Relaxed structures from a DFT study of the intrinsic stacking fault on (111) in a random fcc Cu0.917Ti0.083 alloy

They can include metastable forms and reference structures, such as a clean host or a free molecule. Learned potentials proposed many of the starting structures, and made any amorphous part.

The alloy (Cu66Ti6, net moment 1.2 μB), relaxed in r2SCAN:
72
Lattice="7.6793 -4.4336 0 0 8.8673 0 1.2799 0.7389 12.5468" pbc="T T T"
Cu 7.664 -1.529 1.046
Cu 1.257 0.737 1.028
Cu 3.866 0.761 1.004
Cu 2.557 2.969 1.012
Ti 1.27 5.199 1.04
Cu 3.864 5.207 1.031
Cu 5.134 -1.494 1.066
Cu 6.386 0.718 1.105
Cu 5.114 2.975 1.081
Cu 7.662 2.996 1.073
Cu 6.388 5.163 1.055
Cu 2.584 7.452 1.064
Cu 6.414 -0.764 3.128
Cu 3.87 -0.75 3.113
Ti 2.547 1.485 3.122
Cu 5.148 1.486 3.12
Cu 1.242 3.691 3.141
Cu 3.837 3.747 3.095
Cu 5.108 5.914 3.141
Cu 1.242 8.1 3.13
Cu 7.627 -2.977 3.151
Cu 7.671 1.474 3.197
Cu 6.39 3.693 3.156
Cu 2.566 5.973 3.157
Cu 5.113 0 5.149
Cu 6.395 -2.204 5.233
Cu 2.519 -0.062 5.197
Cu 7.642 -0.02 5.226
Cu 3.86 2.23 5.192
Cu 6.371 2.222 5.245
Ti 2.549 4.432 5.238
Cu 7.668 4.424 5.223
Cu 5.149 4.469 5.203
Cu 1.227 6.661 5.25
Cu 1.258 2.184 5.268
Cu 3.871 6.687 5.25
Cu 5.154 -1.485 7.332
Cu 7.691 -1.484 7.326
Cu 1.22 0.723 7.309
Ti 3.81 0.711 7.282
Cu 6.426 0.71 7.251
Cu 7.642 2.938 7.326
Cu 5.114 3.022 7.272
Cu 1.266 5.145 7.341
Cu 6.398 5.187 7.29
Cu 2.526 7.313 7.305
Cu 2.557 2.956 7.382
Cu 3.86 5.198 7.358
Cu 1.298 8.138 9.348
Cu 7.686 -2.96 9.408
Cu 3.845 -0.785 9.426
Cu 6.43 -0.77 9.406
Cu 7.733 1.443 9.377
Ti 5.202 1.509 9.443
Cu 1.285 3.669 9.418
Cu 3.832 3.716 9.394
Cu 6.403 3.778 9.39
Cu 2.562 5.912 9.427
Cu 5.147 5.929 9.413
Cu 2.534 1.458 9.457
Cu 5.122 -1.462 11.52
Cu 7.689 -1.511 11.504
Cu 3.833 0.748 11.535
Cu 6.441 0.663 11.537
Cu 1.274 0.755 11.498
Ti 7.701 2.908 11.483
Cu 2.583 2.957 11.505
Cu 5.1 3.006 11.537
Cu 1.29 5.099 11.494
Cu 3.865 5.196 11.461
Cu 6.395 5.198 11.523
Cu 2.585 7.432 11.485

The alloy (Cu66Ti6), relaxed in r2SCAN:
72
Lattice="7.6801 -4.4341 0 0 8.8682 0 -1.28 0.739 12.5505" pbc="T T T"
Cu 6.331 -0.684 1.024
Cu 2.59 1.483 1.05
Cu 1.354 3.747 1.047
Cu 5.095 5.921 1.04
Cu 0.009 5.95 1.045
Cu 3.837 -0.735 1.07
Cu 5.119 1.481 1.099
Ti 0.013 1.565 1.089
Cu 3.834 3.688 1.061
Cu 6.384 3.658 1.099
Cu 2.572 5.919 1.055
Cu 1.325 8.093 1.089
Cu 3.84 -2.208 3.142
Cu 2.557 0.021 3.146
Ti -0.021 4.41 3.128
Cu 5.121 4.44 3.103
Cu 6.344 -2.212 3.159
Cu 5.061 0.015 3.171
Cu 1.307 2.191 3.213
Cu 3.836 2.231 3.158
Cu 6.38 2.231 3.188
Cu 2.591 4.432 3.156
Cu 1.32 6.638 3.154
Cu 0.026 8.811 3.159
Cu 2.57 -1.469 5.211
Cu 5.091 -1.443 5.245
Cu 5.103 2.917 5.228
Cu 2.548 2.964 5.248
Ti 6.411 5.147 5.237
Cu 3.833 5.167 5.19
Cu 0.044 7.312 5.237
Cu 1.319 0.724 5.26
Cu 6.379 0.743 5.275
Cu 3.833 0.751 5.253
Cu 0.004 2.954 5.297
Cu 1.285 5.141 5.258
Cu 5.139 -2.92 7.318
Cu 1.278 -0.722 7.304
Cu 3.857 -0.688 7.34
Cu 6.393 -0.721 7.313
Cu 2.546 1.472 7.329
Cu 6.433 3.644 7.322
Cu 3.835 3.652 7.281
Cu -0.005 1.465 7.378
Cu 5.111 1.5 7.36
Cu 1.259 3.656 7.357
Cu -0.023 5.899 7.352
Ti 2.59 5.913 7.359
Cu 6.417 -2.146 9.383
Cu 0.044 -0.014 9.399
Cu 2.552 -0.03 9.411
Cu 5.121 0.031 9.412
Cu 1.281 2.187 9.446
Cu 3.789 2.166 9.419
Ti 5.079 4.417 9.401
Cu -0.007 4.452 9.407
Cu 1.265 6.657 9.443
Cu 3.848 -2.196 9.469
Cu 6.405 2.192 9.459
Cu 2.504 4.395 9.458
Ti 6.417 -3.678 11.525
Cu 2.545 -1.459 11.525
Cu 5.104 -1.43 11.471
Cu 1.325 0.74 11.537
Cu 3.826 0.738 11.495
Cu 6.41 0.727 11.54
Cu 5.074 2.894 11.537
Cu 0.054 3.023 11.475
Cu 2.575 2.951 11.537
Cu 1.298 5.192 11.505
Cu 0.008 7.362 11.509
Cu 3.809 5.182 11.57

The alloy (Cu66Ti6), relaxed in r2SCAN:
72
Lattice="7.6801 -4.4341 0 0 8.8682 0 0 -1.478 12.548" pbc="T T T"
Cu 2.572 -1.516 1.009
Cu 5.097 -1.467 1.046
Cu 7.644 -1.449 1.025
Ti 1.271 0.717 1.018
Cu 2.592 3.019 1.018
Cu 5.12 2.964 1.048
Cu 6.336 -3.671 1.107
Cu 3.874 0.735 1.083
Cu 6.38 0.701 1.061
Cu 7.635 2.874 1.101
Cu 1.272 5.14 1.059
Cu 3.828 5.189 1.08
Cu 3.852 -2.189 3.138
Cu 3.847 2.216 3.125
Cu 6.366 2.203 3.128
Cu 1.307 6.643 3.114
Cu 7.616 -4.44 3.161
Cu 6.368 -2.177 3.151
Cu 2.554 -0.055 3.184
Cu 5.106 0 3.168
Cu 7.649 0.062 3.16
Ti 1.277 2.256 3.165
Cu 5.106 4.433 3.169
Cu 2.604 4.481 3.155
Cu 6.393 -3.65 5.231
Cu 6.381 0.696 5.244
Cu 3.819 0.754 5.224
Cu 5.11 2.951 5.199
Cu 1.324 5.113 5.224
Cu 3.86 5.194 5.223
Ti 0.016 7.359 5.234
Cu 2.606 -1.493 5.26
Cu 5.119 -1.458 5.262
Cu 7.662 -1.458 5.286
Cu 1.292 0.734 5.303
Cu 2.574 2.946 5.266
Cu 5.157 -2.906 7.323
Cu 3.83 -0.734 7.33
Cu 2.55 1.448 7.344
Cu 5.118 1.441 7.281
Cu 0.004 1.498 7.318
Cu 6.427 3.736 7.315
Cu 0.035 5.868 7.323
Cu 2.562 5.933 7.298
Cu 1.281 -0.752 7.376
Cu 6.395 -0.719 7.376
Cu 1.262 3.697 7.351
Ti 3.875 3.708 7.367
Cu 3.859 -2.25 9.377
Cu 6.419 -2.203 9.427
Cu 5.077 -0.052 9.432
Cu 2.556 -0.018 9.436
Cu 0.027 0.066 9.386
Cu 1.285 2.248 9.393
Ti 6.37 2.215 9.42
Cu 1.339 6.622 9.39
Cu 3.789 2.177 9.458
Cu 0.009 4.424 9.462
Cu 2.55 4.449 9.452
Cu 5.148 4.467 9.477
Cu 6.411 -3.687 11.524
Cu 2.657 -1.496 11.456
Cu 5.133 -1.51 11.5
Cu 3.834 0.714 11.53
Cu 6.351 0.67 11.548
Cu 1.305 0.83 11.459
Cu 0 2.964 11.503
Cu 2.556 2.985 11.501
Cu 1.278 5.151 11.542
Cu 3.852 5.169 11.512
Ti 0.024 7.38 11.523
Cu 5.047 2.962 11.555

The alloy (Cu66Ti6), relaxed in r2SCAN:
72
Lattice="7.6801 -4.4341 0 0 8.8682 0 1.28 0.739 12.5446" pbc="T T T"
Cu 7.641 -1.477 0.992
Cu 3.92 0.735 1.035
Cu 2.62 2.999 0.992
Cu 1.263 5.173 1.026
Cu 2.545 7.374 1.023
Cu 5.091 -1.483 1.051
Cu 6.419 0.709 1.074
Ti 1.301 0.779 1.09
Cu 5.146 2.947 1.072
Cu 7.658 2.897 1.101
Cu 3.803 5.185 1.089
Cu 6.309 5.186 1.096
Cu 7.592 -2.956 3.143
Cu 6.345 -0.754 3.118
Cu 3.803 -0.735 3.125
Cu 2.675 1.48 3.144
Ti 1.287 3.609 3.149
Cu 3.906 3.683 3.132
Cu 2.54 5.91 3.131
Cu 7.673 1.445 3.171
Cu 5.169 1.474 3.154
Cu 6.431 3.69 3.159
Cu 5.061 5.925 3.163
Cu 1.28 8.069 3.167
Cu 5.117 -1.445 5.207
Ti 1.292 0.787 5.221
Cu 3.904 0.76 5.246
Cu 7.692 2.923 5.248
Cu 5.136 2.966 5.229
Cu 3.823 5.165 5.214
Cu 6.371 5.178 5.214
Cu 2.601 7.362 5.239
Cu 7.623 -1.439 5.266
Cu 6.426 0.747 5.252
Cu 2.622 2.977 5.282
Cu 1.296 5.193 5.263
Cu 7.686 -2.919 7.335
Cu 3.838 -0.697 7.296
Cu 6.409 -0.687 7.348
Cu 5.11 1.487 7.325
Cu 1.285 3.712 7.294
Cu 3.835 3.669 7.348
Cu 6.4 3.66 7.287
Ti 5.121 5.924 7.334
Cu 1.311 8.101 7.323
Cu 2.558 1.48 7.377
Cu 7.682 1.493 7.36
Cu 2.535 5.923 7.353
Cu 2.607 -0.011 9.387
Cu 5.124 -0.022 9.401
Cu 7.693 0.009 9.415
Cu 3.842 2.205 9.437
Cu 6.365 2.161 9.414
Cu 1.296 2.289 9.384
Ti 7.646 4.436 9.425
Cu 2.558 4.459 9.385
Cu 3.824 6.676 9.444
Cu 6.401 -2.188 9.477
Cu 5.063 4.408 9.453
Cu 1.283 6.641 9.456
Cu 5.112 -1.482 11.525
Cu 7.665 -1.471 11.507
Ti 1.274 0.736 11.523
Cu 3.912 0.73 11.479
Cu 6.418 0.706 11.499
Cu 5.139 2.935 11.509
Cu 7.641 2.88 11.549
Cu 2.59 3.025 11.458
Cu 1.277 5.169 11.495
Cu 3.821 5.199 11.498
Cu 2.552 7.386 11.511
Cu 6.31 5.175 11.566

The alloy (Cu66Ti6), relaxed in r2SCAN:
72
Lattice="7.6801 -4.4341 0 0 8.8682 0 -1.28 0.739 12.5468" pbc="T T T"
Cu -0.035 2.975 1.009
Cu 2.614 2.994 1.032
Cu 5.135 2.957 1.035
Cu 1.275 5.201 1.027
Cu 2.563 7.385 1.013
Cu 5.101 -1.477 1.059
Cu 6.411 0.723 1.071
Ti 1.294 0.782 1.053
Cu 3.896 0.754 1.057
Cu 3.818 5.189 1.087
Cu 6.331 5.191 1.083
Cu -0.02 7.348 1.083
Cu 3.825 -0.72 3.105
Cu 6.346 -0.717 3.15
Cu -0.043 1.502 3.147
Cu 5.113 1.494 3.132
Ti 1.265 3.704 3.141
Cu 3.878 3.688 3.136
Cu 6.396 3.708 3.118
Cu 2.579 5.943 3.124
Cu 1.287 8.093 3.135
Cu 5.121 -2.948 3.165
Cu 2.577 1.459 3.209
Cu -0.041 5.935 3.152
Cu 3.865 -2.204 5.179
Cu 6.41 -2.142 5.229
Ti 0.005 0.024 5.239
Cu 5.117 0.013 5.219
Cu 3.834 2.197 5.24
Cu 6.365 2.194 5.213
Cu 2.599 4.414 5.214
Cu 5.09 4.421 5.231
Cu 1.283 6.614 5.199
Cu 2.609 -0.051 5.255
Cu 1.293 2.234 5.292
Cu 0.006 4.466 5.28
Cu 5.172 -2.942 7.255
Cu 3.91 -0.733 7.33
Cu 6.408 -0.704 7.323
Cu 2.535 1.425 7.332
Cu 5.122 1.469 7.339
Cu 1.261 3.65 7.342
Cu 3.812 3.609 7.312
Cu 6.4 3.631 7.318
Cu -0.021 5.944 7.337
Ti 2.588 5.883 7.314
Cu 1.305 8.112 7.343
Cu -0.015 1.466 7.377
Cu 3.859 -2.189 9.446
Cu 6.409 -2.132 9.386
Cu 0.048 -0.022 9.377
Cu 2.586 -0.039 9.409
Cu 5.131 0.021 9.438
Cu 3.804 2.147 9.413
Cu 1.27 2.193 9.44
Ti 5.084 4.442 9.394
Cu 0.004 4.471 9.383
Cu 6.406 2.213 9.458
Cu 2.498 4.393 9.46
Cu 1.29 6.648 9.462
Cu 5.108 -1.463 11.515
Cu 1.36 0.733 11.473
Cu 3.851 0.718 11.523
Cu 6.401 0.745 11.5
Cu 2.569 2.937 11.511
Cu 5.081 2.892 11.536
Cu 0.027 3.041 11.465
Cu 1.264 5.193 11.52
Cu 3.755 5.189 11.546
Ti 6.397 5.174 11.493
Cu 0 7.39 11.506
Cu 2.564 7.386 11.524

The alloy (Cu66Ti6), relaxed in r2SCAN:
72
Lattice="7.6801 -4.4341 0 0 8.8682 0 0 -1.478 12.5498" pbc="T T T"
Cu 2.556 -1.489 1.017
Cu 5.093 -1.481 1.046
Cu 7.632 -1.477 0.988
Cu 3.902 0.758 1.045
Cu 5.135 2.945 1.031
Cu 2.62 2.978 1.01
Cu 1.273 5.193 1.02
Cu 6.319 -3.681 1.085
Cu 6.421 0.715 1.097
Ti 1.286 0.766 1.061
Cu 7.662 2.903 1.089
Cu 3.813 5.187 1.072
Cu 3.815 -0.723 3.095
Cu 5.121 1.492 3.147
Ti 1.248 3.674 3.1
Cu 3.869 3.693 3.117
Cu 6.401 3.694 3.102
Cu 2.566 5.93 3.121
Cu 5.096 -2.943 3.157
Cu 7.62 -2.948 3.16
Cu 1.292 -0.784 3.16
Cu 6.332 -0.742 3.152
Cu 2.592 1.464 3.191
Cu 7.66 1.491 3.183
Cu 3.834 -2.187 5.187
Ti 0 -0.005 5.244
Cu 2.602 0.007 5.237
Cu 5.095 0.009 5.205
Cu 7.66 -0.021 5.245
Cu 3.835 2.248 5.239
Cu 6.389 2.179 5.222
Cu 2.564 4.428 5.211
Cu 5.101 4.436 5.174
Cu 1.321 6.587 5.245
Cu 6.362 -2.192 5.26
Cu 1.286 2.23 5.268
Cu 7.664 -1.507 7.337
Cu 2.584 -1.419 7.292
Cu 5.128 -1.441 7.316
Cu 6.389 0.714 7.29
Cu 3.87 0.773 7.327
Cu 2.541 2.953 7.317
Cu 5.156 2.967 7.268
Cu 1.237 5.128 7.332
Ti 3.844 5.193 7.341
Cu 0.086 7.35 7.312
Cu 6.421 -3.716 7.365
Cu 1.32 0.753 7.352
Cu 3.869 -2.206 9.439
Cu 6.385 -2.218 9.425
Cu 0.049 0.048 9.383
Cu 2.582 0.004 9.427
Cu 5.105 -0.046 9.417
Cu 1.275 2.242 9.411
Cu 3.782 2.24 9.392
Ti 6.384 2.21 9.396
Cu 0.004 4.412 9.432
Cu 1.372 6.64 9.369
Cu 2.545 4.425 9.458
Cu 5.12 4.436 9.477
Cu 6.384 -3.695 11.5
Cu 2.638 -1.466 11.499
Cu 5.143 -1.496 11.542
Cu 7.679 -1.481 11.499
Cu 3.862 0.74 11.473
Cu 6.378 0.656 11.546
Cu 1.318 0.805 11.468
Ti 7.665 2.949 11.495
Cu 2.549 2.971 11.52
Cu 1.279 5.172 11.503
Cu 3.828 5.176 11.518
Cu 5.036 2.954 11.553

The alloy (Cu66Ti6, net moment 1.2 μB), relaxed in r2SCAN:
72
Lattice="7.6801 -4.4341 0 0 8.8682 0 1.28 0.739 12.5446" pbc="T T T"
Cu 7.643 -1.476 0.994
Cu 2.621 2.999 1.021
Cu 5.154 2.954 1.021
Cu 1.284 5.193 1.018
Cu 2.58 7.39 1.017
Cu 5.1 -1.472 1.058
Cu 3.91 0.744 1.068
Cu 6.426 0.723 1.088
Ti 1.309 0.773 1.069
Cu 7.693 2.911 1.095
Cu 3.826 5.192 1.065
Cu 6.343 5.205 1.097
Cu 3.83 -0.724 3.125
Cu 6.345 -0.736 3.142
Cu 5.129 1.494 3.146
Ti 1.259 3.677 3.105
Cu 3.881 3.695 3.12
Cu 6.413 3.696 3.094
Cu 2.578 5.929 3.113
Cu 7.643 -2.949 3.161
Cu 2.605 1.466 3.199
Cu 7.665 1.493 3.173
Cu 5.105 5.919 3.16
Cu 1.317 8.085 3.157
Cu 6.371 -2.181 5.23
Cu 2.599 -0.009 5.249
Cu 5.114 0.01 5.219
Cu 3.837 2.233 5.232
Cu 6.385 2.175 5.216
Cu 2.572 4.419 5.217
Cu 5.108 4.424 5.182
Ti 7.691 4.409 5.233
Cu 1.317 6.576 5.232
Cu 3.839 6.664 5.205
Cu 7.664 -0.003 5.255
Cu 1.288 2.216 5.275
Cu 7.668 -1.47 7.302
Cu 5.126 -1.422 7.312
Cu 3.836 0.741 7.294
Cu 6.389 0.745 7.327
Cu 2.541 2.929 7.308
Cu 5.131 2.922 7.281
Cu 7.688 2.894 7.313
Cu 1.256 5.148 7.337
Cu 6.403 5.206 7.303
Cu 2.546 7.403 7.295
Cu 1.265 0.725 7.374
Ti 3.861 5.173 7.352
Cu 7.663 -2.874 9.374
Cu 3.822 -0.738 9.388
Cu 6.391 -0.709 9.402
Cu 7.685 1.438 9.416
Cu 2.583 1.479 9.382
Cu 5.116 1.461 9.389
Cu 1.287 3.688 9.403
Cu 3.83 3.657 9.418
Ti 6.41 3.742 9.43
Cu 2.535 5.908 9.439
Cu 5.123 5.983 9.438
Cu 1.311 8.078 9.377
Cu 5.119 -1.454 11.504
Cu 7.642 -1.451 11.499
Ti 1.204 0.703 11.47
Cu 3.882 0.748 11.46
Cu 6.397 0.736 11.51
Cu 5.116 2.922 11.528
Cu 7.693 2.872 11.535
Cu 2.566 2.997 11.469
Cu 1.278 5.166 11.509
Cu 3.837 5.173 11.483
Cu 2.591 7.386 11.508
Cu 6.331 5.209 11.559
